Relaxed surfaces of IBa2Gd2Co6Si6 (I4/mmm)

Miller indices refer to the conventional cell with roughly a = 3.9 Å, c = 41.2 Å. A slab's termination, or an adsorbate's site, needn't be the most stable one. Unless it was free, the lattice is the bulk crystal's, which may come from another functional.

A (118) slab (12 Ba, 36 Co, 12 Gd, 6 I and 36 Si atoms, net moment 6.1 μB), relaxed in r2SCAN with the first 50 atoms held:
102
Lattice="5.515 0 0 -2.7575 23.4814 0 0 0 31.446" pbc="T T F"
Si 0 14.414 12.437
Si 0 8.889 12.621
Si 0 3.294 12.768
Co -1.379 12.778 13.129
Co 1.379 12.778 13.129
Gd 2.758 9.967 13.195
Co 1.379 7.209 13.289
Co 4.136 7.209 13.289
Ba 2.758 16.022 13.293
Ba 0 21.878 13.285
Co 1.379 1.64 13.449
Co 4.136 1.64 13.449
Gd 2.758 4.451 13.383
Si 0 11.123 13.81
Si 0 5.529 13.957
Si 0 0.004 14.141
I 0 18.302 14.506
Si 2.758 13.119 14.871
Si 2.758 7.594 15.055
Si 2.758 2 15.202
Gd 0 8.672 15.629
Co 1.379 11.483 15.563
Co 4.136 11.483 15.563
Co 1.379 5.914 15.723
Co 4.136 5.914 15.723
Ba 0 14.727 15.727
Ba 2.758 20.583 15.719
Gd 0 3.156 15.817
Co 1.379 0.345 15.883
Co 4.136 0.345 15.883
Si 2.758 9.829 16.244
Si 2.758 4.234 16.391
Si 0 22.191 16.575
I 2.758 17.007 16.94
Si 0 11.824 17.305
Si 0 6.3 17.489
Si 0 0.705 17.636
Co 1.379 10.188 17.997
Co 4.136 10.188 17.997
Gd 2.758 7.377 18.063
Co 1.379 4.619 18.157
Co 4.136 4.619 18.157
Ba 2.758 13.432 18.161
Ba 0 19.288 18.153
Gd 2.758 1.862 18.251
Co -1.379 22.532 18.317
Co 1.379 22.532 18.317
Si 0 8.534 18.678
Si 0 2.939 18.825
Si 2.758 20.896 19.009
Ba 2.774 1.78 7.907
Si -0.015 6.051 7.941
Gd 2.761 7.14 8.549
Co 1.313 4.441 8.702
Co 4.195 4.429 8.699
I 0.001 21.805 8.765
Si -0.003 8.113 9.141
Si 0.003 2.716 9.264
Si 2.757 15.432 9.834
Ba 0 17.169 10.086
Si 2.755 10.202 10.235
Si 2.763 4.647 10.363
Gd -0.001 11.319 10.643
Ba 2.76 23.203 10.675
Co 1.373 8.56 10.839
Co 4.138 8.562 10.839
Co -1.372 14.02 10.768
Co 1.371 14.02 10.767
Co 1.383 2.972 11.02
Co 4.136 2.969 11.014
Gd -0.001 5.777 10.979
Si 2.757 12.378 11.366
Si 2.757 6.897 11.534
I 2.758 19.542 11.589
Si 2.758 1.353 11.705
Si 2.757 10.504 19.735
I 0 15.778 19.828
Si 2.758 4.957 19.916
Si 0 22.88 20.062
Co 1.379 8.892 20.419
Co 4.135 8.89 20.42
Gd 0 6.051 20.491
Co 1.371 3.305 20.592
Co 4.145 3.306 20.594
Ba -0.004 12.159 20.742
Co -1.369 21.238 20.676
Co 1.367 21.237 20.674
Gd 0.001 0.411 20.79
Si 2.757 7.213 21.058
Si 2.757 1.597 21.204
Ba 2.757 18.086 21.401
Si 0 19.806 21.616
Si 0 9.209 22.161
Si 0.004 3.755 22.383
I 2.756 13.592 22.644
Co 1.311 7.481 22.712
Co 4.197 7.479 22.715
Co 1.397 2.091 22.9
Co 4.119 2.096 22.901
Gd 2.755 4.813 22.983
Ba 2.755 10.145 23.522
Si 0.004 5.915 23.563
